Relaxed structures from a DFT study of the aqueous cleavage of the Ga-Sb bond of GaCl2(H2O)-SbH2 (a cluster model of GaSb) by HF; 3 further explicit waters

They can include metastable forms and fragments. Learned potentials proposed many of the starting structures.

The reactants' complex (2 Cl, 1 F, 1 Ga, 11 H, 4 O and 1 Sb atoms, singlet), relaxed in B3LYP-D4 in a continuum of water:
20
pbc="F F F"
O 0.713 -0.575 -0.857
Ga -1.017 -0.062 -1.677
Cl -0.315 0.427 -3.756
Cl -1.438 1.968 -0.715
Sb -2.763 -1.944 -1.134
F 1.962 1.981 2.044
O 2.526 1.278 -0.542
O 0.053 -1.613 1.534
O -0.251 1.038 2.161
H 0.57 -1 0.032
H 1.412 0.149 -0.746
H -3.958 -1.143 -2.077
H -2.245 -2.858 -2.495
H -0.768 -2.125 1.434
H 2.348 2.035 -1.123
H 2.395 1.619 0.37
H -0.175 0.061 2.026
H 0.654 -2.175 2.05
H -0.72 1.361 1.364
H 1.017 1.578 2.11

The products' complex (2 Cl, 1 F, 1 Ga, 11 H, 4 O and 1 Sb atoms, singlet), relaxed in B3LYP-D4 in a continuum of water:
20
pbc="F F F"
O 1.498 0.315 -0.541
Ga 1.523 -1.578 -0.373
Cl 3.452 -2.135 0.502
Cl 1.093 -2.485 -2.315
Sb -2.768 -0.381 -0.139
F 0.209 -2.02 0.814
O -0.456 -0.337 2.848
O 0.035 1.318 -2.437
O 0.983 1.592 1.61
H 1.311 0.843 0.324
H 0.929 0.702 -1.288
H -1.811 1.04 -0.019
H -3.975 0.462 -1.032
H -1.404 -0.145 2.777
H 1.781 1.772 2.131
H -0.289 -1.005 2.148
H -0.866 0.989 -2.267
H 0.273 0.952 -3.304
H 0.45 0.947 2.148
H -1.969 -0.846 -1.588

An intermediate (2 Cl, 1 F, 1 Ga, 11 H, 4 O and 1 Sb atoms, singlet), relaxed in B3LYP-D4 in a continuum of water:
20
pbc="F F F"
O -1.499 0.668 -1.699
Ga 0.939 -0.688 1.666
Cl -0.721 0.569 2.616
Cl 1.487 -2.211 3.237
Sb 2.766 0.706 0.388
F -0.076 -1.751 0.467
O -2.613 -1.085 -0.193
O 0.441 -0.962 -2.102
O -0.633 2.458 -0.06
H -1.153 1.407 -1.078
H -2.052 0.035 -1.106
H 3.641 -0.728 0.022
H 3.66 0.925 1.841
H 0.407 -1.349 -1.198
H -3.12 -0.737 0.557
H -1.763 -1.407 0.187
H -0.683 0.097 -1.954
H 1.319 -0.556 -2.175
H -0.661 2.009 0.81
H 0.314 2.6 -0.227

An intermediate (2 Cl, 1 F, 1 Ga, 11 H, 4 O and 1 Sb atoms, singlet), relaxed in B3LYP-D4 in a continuum of water:
20
pbc="F F F"
O 0.185 -0.437 -2.258
Ga -1.074 -2.383 0.882
Cl -1.196 -4.354 1.871
Cl -3.092 -1.484 0.666
Sb 0.617 -0.747 2.083
F -0.432 -2.685 -0.811
O -1.743 1.144 -1.127
O 0.177 2.799 -0.079
O 2.129 1.07 -0.978
H 0.151 3.622 -0.589
H -1.098 0.543 -1.583
H 2.205 -0.901 1.567
H 0.707 -0.984 3.741
H -0.587 2.263 -0.412
H 0.045 -1.275 -1.772
H -2.206 0.567 -0.498
H 1.497 1.735 -0.607
H 0.273 0.882 1.917
H 2.5 0.62 -0.204
H 0.944 0.006 -1.809
